Relaxed point defects in Sc3In2Cu5O10 (C2221)

Each is one defect in a periodic cell, named by the atoms that it adds and removes. Nearby atoms may have rearranged, and its site needn't be the most stable one. Unless it was free, the lattice is the bulk crystal's, which may come from another functional.

One O vacancy (Cu30In12O59Sc18, charge +2), loosely relaxed in r2SCAN:
119
Lattice="0 0 11.4432 -8.4624 -8.1329 0 8.4624 -8.1329 0" pbc="T T T"
Cu -0.952 -11.38 0.017
Cu 4.692 -11.372 0.027
Cu -3.737 -9.705 0.038
Cu -6.642 -8.251 0.037
Cu 4.662 -8.13 0.002
Cu -3.734 -6.561 0.001
Cu 1.915 -6.517 0.034
Cu 4.697 -4.898 0.032
O -0.863 -14.648 1.798
O 1.842 -13 1.797
O -0.914 -11.386 1.839
O 4.755 -11.384 1.848
O 1.85 -9.73 1.82
O -0.933 -8.17 1.802
O 4.69 -8.179 1.824
O -3.711 -6.491 1.821
O -0.988 -4.935 1.767
O -1 -1.52 1.779
O -3.835 -9.704 1.866
O -6.566 -8.212 1.859
O 1.969 -6.474 1.862
O 4.623 -4.886 1.855
In -0.026 -3.234 2.695
Sc 2.826 -8.187 2.824
Sc -2.769 -8.101 2.812
In -5.634 -6.476 2.82
In 5.683 -6.543 2.822
Sc 0.013 -16.249 2.871
Sc -0.006 -13.005 2.866
In -2.831 -11.37 2.856
In 2.82 -11.379 2.866
Sc -0.004 -9.766 2.877
Sc 5.631 -9.76 2.898
In 0.025 -6.518 2.863
Sc -2.829 -4.875 2.896
Sc -5.551 -9.587 3.072
Sc 2.916 -5.058 3.075
O -4.834 -11.386 3.836
O 0.992 -4.776 3.816
O -1.86 -3.25 3.845
O 0.977 -1.676 3.815
O 0.918 -14.647 3.88
O -1.876 -13.031 3.9
O 0.898 -11.39 3.883
O -1.878 -9.705 3.882
O 3.784 -9.724 3.907
O 0.98 -8.163 3.886
O 6.638 -8.183 3.894
O -4.612 -8.072 3.949
O -1.888 -6.494 3.881
O -4.67 -4.877 3.926
O 3.777 -6.613 3.956
Cu 0.944 -14.667 5.707
Cu -1.909 -13.074 5.732
Cu -4.822 -11.383 5.685
Cu 0.955 -11.381 5.701
Cu -1.918 -9.703 5.712
Cu 3.723 -9.699 5.739
Cu 1.017 -8.146 5.714
Cu 6.618 -8.133 5.719
Cu -1.915 -6.555 5.708
Cu 0.96 -4.739 5.671
Cu -1.797 -3.234 5.674
Cu 0.928 -1.718 5.668
Cu -4.602 -8.067 5.777
Cu 3.786 -6.614 5.782
Cu -4.735 -4.934 5.758
O 0.978 -14.687 7.533
O -4.696 -11.386 7.521
O 0.971 -11.382 7.523
O -1.938 -9.759 7.539
O 0.977 -8.093 7.538
O 6.595 -8.095 7.541
O -1.866 -6.543 7.534
O 0.919 -4.882 7.5
O -1.86 -3.252 7.499
O 0.916 -1.622 7.498
O -1.939 -13.018 7.551
O 3.71 -9.754 7.56
O -4.687 -8.1 7.594
O 3.775 -6.542 7.599
O -4.749 -4.893 7.575
Sc 0.003 -6.512 8.534
Sc 0.01 -3.25 8.476
Sc 0.002 -0.001 8.536
In -0.005 -13.021 8.559
Sc -2.828 -11.385 8.577
Sc 2.817 -11.385 8.583
In -5.646 -9.764 8.624
In -0.005 -9.75 8.57
In 5.638 -9.752 8.568
Sc -2.819 -8.137 8.595
Sc 2.816 -8.137 8.612
Sc -5.645 -6.509 8.616
Sc 5.639 -6.503 8.603
In -2.822 -4.888 8.575
In 2.813 -4.876 8.632
O -0.948 -14.694 9.597
O 1.906 -13.011 9.604
O -0.978 -11.385 9.632
O 4.683 -11.384 9.644
O -3.713 -9.766 9.65
O 1.914 -9.763 9.623
O -0.951 -8.08 9.599
O 4.686 -8.101 9.629
O -3.775 -6.545 9.63
O 1.834 -6.536 9.646
O -0.871 -4.862 9.587
O -0.88 -1.643 9.594
O -6.63 -8.119 9.652
O 4.744 -4.87 9.652
O 1.809 -3.25 9.666
Cu -0.896 -14.684 11.412
Cu 1.863 -13.004 11.414
Cu 1.897 -9.714 11.439
Cu -0.977 -8.131 11.416
Cu -0.833 -4.848 11.403
Cu 1.074 -3.153 11.422
Cu -0.888 -1.595 11.411

One O vacancy (Cu30In12O59Sc18, charge +1, atomic moments summing to 0.8 μB), relaxed in r2SCAN:
119
Lattice="0 0 11.4432 -8.4624 -8.1329 0 8.4624 -8.1329 0" pbc="T T T"
Cu -0.958 -11.383 0.023
Cu 4.698 -11.374 0.024
Cu -3.739 -9.709 0.035
Cu 1.898 -9.713 0.003
Cu -6.661 -8.187 0.03
Cu 4.656 -8.132 0.006
Cu -3.727 -6.563 0.009
Cu 1.904 -6.544 0.028
Cu 4.692 -4.895 0.025
Cu 1.244 -3.181 0.095
O -0.875 -14.629 1.81
O 1.842 -12.995 1.801
O -0.919 -11.386 1.844
O 4.755 -11.386 1.846
O 1.85 -9.729 1.827
O -0.947 -8.182 1.816
O 4.681 -8.178 1.829
O -3.716 -6.495 1.831
O -1.02 -4.992 1.758
O 4.627 -4.884 1.846
O -1.029 -1.458 1.77
O -3.832 -9.711 1.86
O -6.584 -8.175 1.854
O 1.952 -6.505 1.855
In 0.086 -3.233 2.519
Sc 2.828 -8.181 2.839
Sc -2.79 -8.111 2.823
In -5.635 -6.476 2.836
In 5.666 -6.536 2.827
Sc 0.001 -16.254 2.879
Sc -0.007 -13.006 2.871
In -2.841 -11.372 2.863
In 2.829 -11.378 2.866
Sc -0.007 -9.766 2.878
Sc 5.666 -9.774 2.894
In 0.01 -6.519 2.878
Sc -2.793 -4.862 2.896
Sc -5.601 -9.619 3.016
Sc 2.868 -5.028 3.022
O -4.842 -11.386 3.833
O 0.976 -4.805 3.83
O -1.782 -3.25 3.802
O 0.964 -1.64 3.826
O 0.914 -14.629 3.892
O -1.879 -13.024 3.91
O 0.901 -11.388 3.887
O -1.88 -9.713 3.892
O 3.793 -9.727 3.907
O 0.972 -8.173 3.896
O 6.618 -8.165 3.906
O -4.645 -8.112 3.937
O 3.749 -6.573 3.945
O -1.912 -6.515 3.901
O -4.661 -4.875 3.926
Cu -1.729 -3.249 5.637
Cu 0.953 -14.657 5.716
Cu -1.902 -13.067 5.74
Cu -4.821 -11.381 5.681
Cu 0.956 -11.379 5.705
Cu -1.916 -9.701 5.72
Cu 3.725 -9.7 5.734
Cu 1.017 -8.153 5.721
Cu 6.603 -8.115 5.726
Cu -1.924 -6.568 5.723
Cu 0.957 -4.747 5.672
Cu 0.919 -1.707 5.666
Cu -4.634 -8.109 5.766
Cu 3.756 -6.574 5.773
Cu -4.723 -4.924 5.755
O 0.979 -14.682 7.54
O -4.698 -11.385 7.521
O 0.971 -11.383 7.529
O -1.936 -9.76 7.546
O 0.977 -8.098 7.544
O 6.591 -8.085 7.545
O -1.867 -6.556 7.544
O 0.922 -4.88 7.505
O -1.848 -3.256 7.473
O 0.918 -1.625 7.501
O -1.936 -13.02 7.56
O 3.709 -9.756 7.556
O -4.687 -8.107 7.589
O 3.773 -6.537 7.595
O -4.748 -4.891 7.572
Sc 0.004 -6.51 8.538
Sc 0.015 -3.248 8.503
Sc 0.001 -0.004 8.536
In -0.004 -13.023 8.571
Sc -2.831 -11.386 8.574
Sc 2.82 -11.385 8.587
In -5.654 -9.768 8.63
In -0.003 -9.751 8.58
In 5.643 -9.757 8.552
Sc -2.823 -8.138 8.604
Sc 2.821 -8.135 8.61
Sc -5.64 -6.512 8.613
Sc 5.636 -6.506 8.611
In -2.816 -4.887 8.561
In 2.807 -4.871 8.634
O -0.949 -14.694 9.605
O 1.913 -13.011 9.606
O -0.98 -11.386 9.636
O 4.69 -11.385 9.635
O -3.717 -9.771 9.647
O 1.919 -9.764 9.626
O -6.632 -8.109 9.642
O -0.952 -8.083 9.608
O 4.686 -8.107 9.628
O -3.773 -6.543 9.632
O 1.836 -6.541 9.639
O -0.874 -4.865 9.573
O 4.739 -4.869 9.646
O -0.886 -1.641 9.578
O 1.802 -3.248 9.693
Cu -0.891 -14.682 11.425
Cu 1.868 -13.004 11.419
Cu -0.977 -8.131 11.43
Cu -0.839 -4.884 11.395
Cu -0.871 -1.565 11.401

One Cu vacancy (Cu29In12O60Sc18, charge -1), relaxed in r2SCAN:
119
Lattice="0 0 11.4432 -8.4624 -8.1329 0 8.4624 -8.1329 0" pbc="T T T"
Cu -0.992 -14.762 0.013
Cu -1.025 -11.321 0.028
Cu 4.779 -11.348 0.019
Cu -3.721 -9.701 0.008
Cu 4.664 -8.136 0.006
Cu 1.879 -3.226 0.019
O -0.912 -14.656 1.83
O 1.841 -13.016 1.849
O -0.915 -11.372 1.84
O 4.763 -11.385 1.833
O -3.782 -9.722 1.837
O 1.848 -9.688 1.817
O -6.614 -8.201 1.818
O -0.967 -8.166 1.824
O 4.682 -8.166 1.836
O -3.692 -6.511 1.817
O 1.929 -6.501 1.822
O -0.963 -4.881 1.806
O 4.673 -4.882 1.811
O 1.925 -3.256 1.837
O -0.966 -1.587 1.823
Sc 0.052 -13.015 2.801
In 2.801 -11.401 2.801
In -5.658 -6.492 2.801
In -2.813 -11.383 2.884
Sc -5.642 -9.752 2.867
Sc -0.001 -9.757 2.867
Sc 5.639 -9.763 2.864
Sc -8.461 -8.132 2.87
Sc -2.825 -8.128 2.864
Sc 2.82 -8.136 2.863
In 0.004 -6.517 2.854
In 5.647 -6.508 2.885
Sc -2.825 -4.885 2.867
Sc 2.825 -4.883 2.856
In 0.004 -3.241 2.854
O 0.879 -14.665 3.903
O -1.841 -13.015 3.929
O -4.742 -11.389 3.888
O 0.882 -11.357 3.89
O -1.864 -9.705 3.905
O 3.767 -9.739 3.873
O 0.961 -8.163 3.897
O 6.598 -8.182 3.904
O -4.696 -8.149 3.875
O -1.914 -6.508 3.897
O 3.714 -6.506 3.902
O -4.648 -4.882 3.915
O 0.975 -4.882 3.916
O -1.91 -3.256 3.882
O 0.962 -1.593 3.901
Cu 0.889 -14.718 5.728
Cu -4.689 -11.386 5.704
Cu 0.918 -11.332 5.706
Cu -1.912 -9.709 5.727
Cu 3.709 -9.724 5.702
Cu -4.679 -8.112 5.703
Cu 0.981 -8.137 5.72
Cu 6.632 -8.125 5.727
Cu -1.907 -6.568 5.72
Cu 3.725 -6.563 5.724
Cu -4.668 -4.881 5.741
Cu 0.958 -4.886 5.744
Cu -1.862 -3.25 5.699
Cu 0.901 -1.567 5.724
Cu -1.85 -13.016 5.76
O -4.669 -11.387 7.529
O 0.954 -11.36 7.532
O -1.93 -9.76 7.548
O 3.709 -9.764 7.53
O -4.683 -8.085 7.532
O 0.96 -8.085 7.543
O 6.599 -8.095 7.549
O -1.849 -6.551 7.543
O 3.788 -6.544 7.546
O -1.84 -3.255 7.524
O 0.89 -1.634 7.547
O 0.948 -14.705 7.551
O -1.892 -13.011 7.584
O -4.722 -4.879 7.559
O 0.905 -4.879 7.563
In 0.032 -13.024 8.646
Sc -2.815 -11.383 8.585
Sc 2.794 -11.426 8.646
In 5.626 -9.753 8.562
In -5.637 -9.737 8.564
In -0.003 -9.744 8.583
Sc -2.837 -8.131 8.565
Sc 2.826 -8.148 8.564
Sc 8.462 -8.132 8.582
Sc -5.668 -6.467 8.644
Sc 0.001 -6.511 8.587
Sc 5.648 -6.507 8.585
In -2.821 -4.892 8.577
In 2.824 -4.891 8.589
Sc 0 -3.249 8.588
O -0.977 -14.701 9.633
O 1.938 -13.013 9.569
O -0.985 -11.368 9.647
O 4.688 -11.379 9.64
O -3.719 -9.758 9.62
O 1.92 -9.735 9.621
O -6.612 -8.116 9.622
O -0.968 -8.092 9.613
O 4.676 -8.094 9.619
O -3.767 -6.558 9.621
O 1.862 -6.55 9.615
O -0.9 -4.881 9.604
O 4.742 -4.878 9.607
O 1.857 -3.244 9.634
O -0.91 -1.633 9.612
Cu 1.9 -9.593 11.439
Cu -6.643 -8.249 11.439
Cu -0.999 -8.133 11.44
Cu -3.645 -6.608 11.44
Cu 1.919 -6.565 11.44
Cu -0.961 -4.883 11.421
Cu 4.701 -4.887 11.426
Cu -0.93 -1.568 11.439

One Sc vacancy (Cu30In12O60Sc17, charge -3), relaxed in r2SCAN:
119
Lattice="0 0 11.4432 -8.4624 -8.1329 0 8.4624 -8.1329 0" pbc="T T T"
Cu -0.954 -11.378 0.033
Cu 4.679 -11.381 0.037
Cu -3.736 -9.699 0.036
Cu -0.984 -8.128 0.035
Cu -3.751 -6.567 0.047
Cu -0.932 -4.842 0.024
O -1.018 -14.39 1.721
O -6.31 -8.189 1.733
O -1.123 -1.806 1.729
O 1.861 -12.988 1.778
O -0.905 -11.338 1.843
O 1.837 -9.707 1.786
O 4.648 -8.184 1.769
O 1.907 -6.511 1.785
O -0.977 -4.883 1.841
O 4.666 -4.904 1.788
O 1.938 -3.279 1.785
O 4.705 -11.421 1.851
O -3.73 -9.728 1.855
O -0.978 -8.155 1.852
O -3.701 -6.506 1.866
Sc 2.841 -8.134 2.819
In 5.706 -6.557 2.841
Sc 2.827 -4.872 2.832
Sc -0.003 -13.101 2.86
In -2.812 -11.393 2.857
In 2.807 -11.394 2.866
Sc -0.002 -9.765 2.862
Sc -5.707 -9.726 2.866
Sc 5.701 -9.726 2.857
Sc -2.846 -8.134 2.904
In -5.712 -6.556 2.883
In -0.001 -6.5 2.864
Sc -2.832 -4.871 2.891
In -0.003 -3.152 2.862
O -1.866 -12.989 3.944
O -4.71 -11.422 3.871
O 0.9 -11.339 3.879
O -1.841 -9.708 3.935
O 3.725 -9.73 3.868
O 0.975 -8.157 3.874
O -1.912 -6.511 3.937
O 3.696 -6.507 3.857
O -4.67 -4.905 3.934
O 0.975 -4.883 3.888
O -1.944 -3.278 3.939
O 1.013 -14.385 4.001
O -4.654 -8.184 3.953
O 6.301 -8.189 3.99
O 1.115 -1.802 3.993
Cu -4.681 -11.382 5.685
Cu 0.952 -11.378 5.689
Cu 3.732 -9.702 5.686
Cu 0.982 -8.128 5.69
Cu 3.746 -6.567 5.676
Cu 0.936 -4.847 5.705
Cu -1.905 -3.308 5.745
Cu 1.011 -14.53 5.771
Cu -1.91 -12.962 5.756
Cu -1.908 -9.705 5.755
Cu -4.634 -8.13 5.764
Cu 6.442 -8.094 5.76
Cu -1.909 -6.557 5.758
Cu -4.72 -4.937 5.754
Cu 0.989 -1.751 5.766
O -4.655 -11.371 7.524
O 0.962 -11.378 7.524
O 3.724 -9.768 7.521
O 0.94 -8.091 7.523
O 3.783 -6.547 7.511
O 0.881 -4.887 7.534
O 0.969 -14.676 7.587
O -1.928 -12.986 7.576
O -1.934 -9.75 7.585
O -4.656 -8.09 7.592
O 6.606 -8.094 7.572
O -1.869 -6.556 7.59
O -4.723 -4.891 7.581
O -1.863 -3.281 7.568
O 0.901 -1.635 7.582
Sc 2.817 -8.135 8.524
In 2.819 -4.896 8.528
In -0.001 -13.015 8.583
Sc -2.823 -11.383 8.613
Sc 2.822 -11.384 8.552
In -5.637 -9.753 8.591
In 5.636 -9.753 8.573
In 0 -9.744 8.584
Sc -2.818 -8.135 8.641
Sc -5.644 -6.504 8.603
Sc -0.001 -6.505 8.585
Sc 5.642 -6.505 8.561
In -2.82 -4.896 8.64
Sc -0.001 -3.253 8.584
Sc -0.001 -0.003 8.582
O -0.972 -14.677 9.577
O 1.926 -12.986 9.59
O -0.963 -11.379 9.642
O 4.654 -11.371 9.642
O -3.725 -9.767 9.645
O 1.934 -9.75 9.58
O -6.607 -8.094 9.592
O -0.942 -8.092 9.645
O 4.655 -8.091 9.574
O 1.869 -6.557 9.576
O -0.882 -4.886 9.637
O 4.723 -4.891 9.585
O 1.863 -3.28 9.599
O -0.902 -1.633 9.583
O -3.786 -6.547 9.655
Cu -1.021 -14.54 11.393
Cu 1.907 -12.961 11.41
Cu 1.905 -9.703 11.41
Cu -6.442 -8.096 11.405
Cu 4.632 -8.13 11.402
Cu 1.906 -6.559 11.407
Cu 4.718 -4.938 11.411
Cu 1.898 -3.306 11.422
Cu -0.992 -1.751 11.399

One Sc vacancy (Cu30In12O60Sc17, charge -2, atomic moments summing to 1.1 μB), loosely relaxed in r2SCAN:
119
Lattice="0 0 11.4432 -8.4624 -8.1329 0 8.4624 -8.1329 0" pbc="T T T"
Cu -0.956 -11.383 0.035
Cu 4.686 -11.377 0.036
Cu -0.986 -8.131 0.032
Cu -0.93 -4.836 0.015
Cu -3.737 -9.702 0.05
Cu -3.754 -6.563 0.052
O -1.02 -14.394 1.723
O -6.303 -8.188 1.736
O -1.115 -1.801 1.729
O 1.857 -12.991 1.772
O 4.703 -11.419 1.847
O -0.905 -11.34 1.844
O 1.836 -9.707 1.779
O -0.973 -8.156 1.847
O 4.644 -8.183 1.765
O 1.907 -6.508 1.781
O -0.973 -4.883 1.83
O 4.662 -4.9 1.795
O 1.938 -3.277 1.788
O -3.73 -9.73 1.864
O -3.7 -6.505 1.867
Sc 5.699 -9.728 2.848
Sc 2.833 -8.131 2.82
In 5.704 -6.556 2.841
Sc 2.822 -4.872 2.839
Sc -0.004 -13.099 2.86
In -2.81 -11.393 2.862
In 2.804 -11.396 2.86
Sc -0.002 -9.763 2.863
Sc -5.706 -9.728 2.873
Sc -2.839 -8.132 2.904
In -5.709 -6.554 2.881
In -0.002 -6.498 2.864
Sc -2.827 -4.874 2.884
In -0.003 -3.152 2.862
O -1.864 -12.992 3.948
O -4.71 -11.419 3.876
O 0.899 -11.342 3.88
O -1.842 -9.707 3.945
O 3.725 -9.732 3.857
O 0.969 -8.157 3.88
O -1.912 -6.508 3.945
O 3.695 -6.506 3.856
O -4.667 -4.902 3.929
O 0.97 -4.884 3.895
O -1.945 -3.277 3.934
O 1.015 -14.39 3.998
O -4.651 -8.182 3.955
O 6.295 -8.19 3.987
O 1.109 -1.801 3.991
Cu -4.685 -11.379 5.687
Cu 0.954 -11.382 5.688
Cu 3.734 -9.702 5.671
Cu 0.985 -8.131 5.696
Cu 3.749 -6.562 5.671
Cu -4.724 -4.942 5.745
Cu 0.935 -4.847 5.711
Cu -1.904 -3.298 5.737
Cu 1.011 -14.531 5.766
Cu -1.911 -12.967 5.758
Cu -1.909 -9.704 5.764
Cu -4.63 -8.135 5.765
Cu 6.404 -8.107 5.755
Cu -1.911 -6.559 5.766
Cu 0.985 -1.753 5.761
O -4.657 -11.374 7.525
O 0.964 -11.379 7.522
O 3.723 -9.765 7.507
O 0.945 -8.091 7.527
O 3.784 -6.544 7.508
O 0.887 -4.885 7.538
O 0.967 -14.678 7.582
O -1.931 -12.988 7.578
O -1.934 -9.753 7.592
O -4.659 -8.091 7.59
O 6.602 -8.093 7.566
O -1.87 -6.554 7.595
O -4.727 -4.89 7.57
O -1.862 -3.276 7.559
O 0.9 -1.633 7.578
Sc 2.819 -8.135 8.528
In 2.822 -4.895 8.538
In -0.001 -13.013 8.582
Sc -2.826 -11.38 8.617
Sc 2.826 -11.38 8.551
In -5.635 -9.753 8.591
In 5.633 -9.754 8.57
In 0 -9.745 8.585
Sc -2.821 -8.135 8.639
Sc -5.64 -6.506 8.599
Sc 0 -6.506 8.585
Sc 5.638 -6.504 8.566
In -2.822 -4.894 8.631
Sc -0.001 -3.256 8.582
Sc 0 -0.004 8.582
O -0.968 -14.68 9.582
O 1.929 -12.989 9.586
O -0.964 -11.381 9.644
O 4.657 -11.373 9.642
O 1.934 -9.753 9.576
O -6.603 -8.094 9.599
O -0.947 -8.092 9.643
O 4.659 -8.093 9.573
O 1.869 -6.556 9.575
O -0.888 -4.883 9.631
O 4.726 -4.89 9.597
O 1.861 -3.274 9.606
O -0.902 -1.632 9.586
O -3.725 -9.764 9.657
O -3.786 -6.544 9.658
Cu -1.016 -14.537 11.398
Cu 1.904 -12.969 11.406
Cu 1.907 -9.702 11.403
Cu -6.407 -8.105 11.41
Cu 4.628 -8.134 11.398
Cu 1.911 -6.561 11.403
Cu 4.723 -4.942 11.423
Cu 1.898 -3.295 11.428
Cu -0.99 -1.752 11.402

One In vacancy (Cu30In11O60Sc18, charge -3), loosely relaxed in r2SCAN:
119
Lattice="0 0 11.4432 -8.4624 -8.1329 0 8.4624 -8.1329 0" pbc="T T T"
Cu -0.91 -14.694 0.009
Cu -0.955 -11.381 0.032
Cu 4.684 -11.385 0.035
Cu 4.659 -8.134 0.019
Cu -0.902 -1.575 0.02
O -1.08 -8.371 1.744
O 2.171 -6.512 1.741
O -1.102 -4.701 1.742
O -0.904 -14.644 1.827
O 1.841 -13.029 1.788
O -0.897 -11.418 1.842
O 4.707 -11.376 1.846
O -3.811 -9.716 1.813
O 1.866 -9.728 1.787
O -6.611 -8.164 1.808
O 4.714 -8.189 1.833
O -3.738 -6.505 1.783
O 4.705 -4.859 1.815
O 1.928 -3.23 1.794
O -0.95 -1.577 1.839
Sc -2.736 -8.081 2.85
Sc -0.001 -13.001 2.86
In -2.814 -11.354 2.851
In 2.812 -11.355 2.867
Sc -5.632 -9.779 2.86
Sc 5.632 -9.779 2.857
Sc 0 -9.642 2.86
Sc 2.736 -8.081 2.867
In -5.618 -6.518 2.859
In 5.616 -6.517 2.859
Sc -2.733 -4.935 2.867
Sc 2.734 -4.936 2.852
In -0.001 -3.333 2.858
Sc 0 -0.014 2.858
O 0.902 -14.645 3.892
O -1.843 -13.029 3.931
O -4.709 -11.377 3.873
O 0.896 -11.419 3.877
O -1.866 -9.728 3.931
O 3.811 -9.717 3.903
O -4.715 -8.191 3.884
O 6.611 -8.164 3.908
O 3.737 -6.507 3.937
O -4.706 -4.861 3.904
O -1.929 -3.229 3.925
O 0.949 -1.578 3.878
O 1.081 -8.372 3.976
O -2.174 -6.513 3.979
O 1.103 -4.698 3.98
Cu 0.907 -14.694 5.709
Cu -4.685 -11.386 5.685
Cu 0.954 -11.381 5.688
Cu -1.929 -9.721 5.743
Cu 3.736 -9.708 5.718
Cu -4.654 -8.135 5.698
Cu 6.618 -8.138 5.728
Cu 3.75 -6.565 5.749
Cu -4.688 -4.887 5.722
Cu -1.887 -3.213 5.728
Cu 0.898 -1.578 5.696
Cu -1.873 -13.03 5.753
Cu 1.057 -8.231 5.755
Cu -2.046 -6.563 5.757
Cu 0.983 -4.759 5.752
O 0.954 -14.683 7.539
O -4.662 -11.39 7.523
O 0.968 -11.387 7.523
O -4.68 -8.095 7.532
O -4.735 -4.88 7.548
O 0.889 -1.617 7.532
O -1.922 -13.017 7.577
O -1.931 -9.773 7.569
O 3.727 -9.762 7.552
O 0.963 -8.09 7.574
O 6.601 -8.093 7.561
O 3.797 -6.55 7.574
O -1.861 -6.546 7.575
O 0.896 -4.87 7.57
O -1.858 -3.235 7.554
In 0 -13.024 8.581
Sc -2.825 -11.386 8.598
Sc 2.825 -11.387 8.565
In -0.001 -9.752 8.581
In -5.641 -9.747 8.554
In 5.64 -9.746 8.607
Sc -2.821 -8.135 8.58
Sc 2.821 -8.135 8.582
Sc -5.642 -6.51 8.558
Sc -0.001 -6.498 8.582
Sc 5.642 -6.51 8.604
In -2.819 -4.886 8.589
In 2.819 -4.886 8.576
Sc 0 -3.249 8.582
Sc -0.001 -0.004 8.581
O -0.955 -14.683 9.622
O 1.922 -13.017 9.585
O -0.968 -11.387 9.639
O 4.662 -11.389 9.64
O -3.728 -9.761 9.608
O 1.93 -9.773 9.591
O -6.601 -8.093 9.599
O -0.962 -8.091 9.589
O 4.681 -8.095 9.629
O -3.798 -6.551 9.588
O 1.86 -6.547 9.588
O -0.896 -4.869 9.595
O 4.736 -4.88 9.614
O 1.858 -3.234 9.608
O -0.891 -1.617 9.628
Cu 1.873 -13.029 11.41
Cu -3.739 -9.705 11.441
Cu 1.929 -9.721 11.416
Cu -1.049 -8.225 11.409
Cu -6.616 -8.138 11.431
Cu -3.751 -6.564 11.413
Cu 2.039 -6.562 11.406
Cu 4.69 -4.884 11.44
Cu -0.981 -4.761 11.414
Cu 1.888 -3.211 11.434

One In vacancy (Cu30In11O60Sc18, charge -2, atomic moments summing to 1.1 μB), loosely relaxed in r2SCAN:
119
Lattice="0 0 11.4432 -8.4624 -8.1329 0 8.4624 -8.1329 0" pbc="T T T"
Cu -0.91 -14.694 0.008
Cu -0.952 -11.376 0.031
Cu 4.687 -11.384 0.033
Cu -3.736 -9.706 -0.001
Cu 4.65 -8.135 0.02
Cu -0.901 -1.58 0.02
O -1.081 -8.37 1.742
O 2.172 -6.51 1.742
O -1.101 -4.703 1.738
O -0.903 -14.645 1.825
O 1.842 -13.028 1.787
O -0.897 -11.414 1.841
O 4.709 -11.376 1.843
O -3.81 -9.716 1.813
O 1.866 -9.724 1.788
O -6.61 -8.164 1.808
O 4.713 -8.19 1.833
O -3.738 -6.504 1.783
O 4.704 -4.859 1.815
O 1.926 -3.232 1.795
O -0.951 -1.579 1.836
Sc -2.738 -8.081 2.848
Sc 0 -13.001 2.859
In -2.813 -11.355 2.853
In 2.811 -11.357 2.865
Sc -5.635 -9.777 2.859
Sc 5.635 -9.779 2.86
Sc 0 -9.642 2.861
Sc 2.738 -8.081 2.87
In -5.619 -6.516 2.86
In 5.619 -6.517 2.858
Sc -2.735 -4.933 2.865
Sc 2.738 -4.933 2.853
In -0.002 -3.333 2.859
Sc 0 -0.015 2.858
O 0.902 -14.646 3.892
O -1.843 -13.027 3.931
O -4.709 -11.376 3.878
O 0.897 -11.415 3.879
O -1.867 -9.725 3.931
O 3.81 -9.718 3.903
O -4.713 -8.19 3.886
O 6.61 -8.165 3.909
O 3.739 -6.505 3.936
O -4.704 -4.86 3.904
O -1.927 -3.234 3.927
O 0.95 -1.582 3.88
O 1.082 -8.371 3.978
O -2.173 -6.512 3.98
O 1.102 -4.702 3.983
Cu 0.908 -14.696 5.709
Cu -4.691 -11.385 5.688
Cu 0.952 -11.376 5.689
Cu -1.924 -9.711 5.742
Cu 3.732 -9.709 5.716
Cu -4.648 -8.135 5.698
Cu 6.619 -8.137 5.727
Cu 3.75 -6.564 5.746
Cu -4.685 -4.885 5.719
Cu -1.883 -3.221 5.729
Cu 0.897 -1.587 5.696
Cu -1.871 -13.028 5.75
Cu 1.066 -8.235 5.753
Cu -2.06 -6.569 5.753
Cu 0.994 -4.755 5.751
O 0.955 -14.684 7.538
O -4.664 -11.387 7.523
O 0.967 -11.386 7.523
O 3.727 -9.762 7.548
O -4.679 -8.095 7.53
O -4.735 -4.879 7.544
O 0.889 -1.621 7.532
O -1.923 -13.015 7.574
O -1.93 -9.769 7.566
O 0.962 -8.09 7.57
O 6.6 -8.093 7.558
O -1.861 -6.547 7.568
O 3.794 -6.549 7.57
O 0.897 -4.872 7.568
O -1.857 -3.239 7.554
In 0.001 -13.025 8.581
Sc -2.824 -11.387 8.597
Sc 2.824 -11.387 8.565
In 0 -9.752 8.581
In -5.642 -9.746 8.556
In 5.64 -9.744 8.604
Sc -2.824 -8.136 8.582
Sc 2.824 -8.136 8.581
Sc -5.643 -6.509 8.559
Sc 0 -6.5 8.582
Sc 5.643 -6.511 8.601
In -2.823 -4.888 8.588
In 2.821 -4.887 8.579
Sc 0 -3.246 8.584
Sc 0 -0.002 8.58
O -0.956 -14.684 9.622
O 1.923 -13.015 9.587
O -0.968 -11.386 9.639
O 4.664 -11.386 9.64
O -3.728 -9.761 9.611
O 1.93 -9.769 9.594
O -6.6 -8.093 9.601
O -0.962 -8.09 9.593
O 4.679 -8.095 9.631
O -3.797 -6.551 9.592
O 1.86 -6.549 9.595
O -0.898 -4.872 9.595
O 4.736 -4.88 9.617
O 1.857 -3.237 9.611
O -0.891 -1.619 9.628
Cu 1.872 -13.028 11.41
Cu 1.924 -9.71 11.419
Cu -1.065 -8.233 11.41
Cu -6.617 -8.136 11.432
Cu -3.751 -6.564 11.416
Cu 2.054 -6.565 11.411
Cu 4.685 -4.886 11.442
Cu -0.989 -4.759 11.412
Cu 1.884 -3.217 11.436
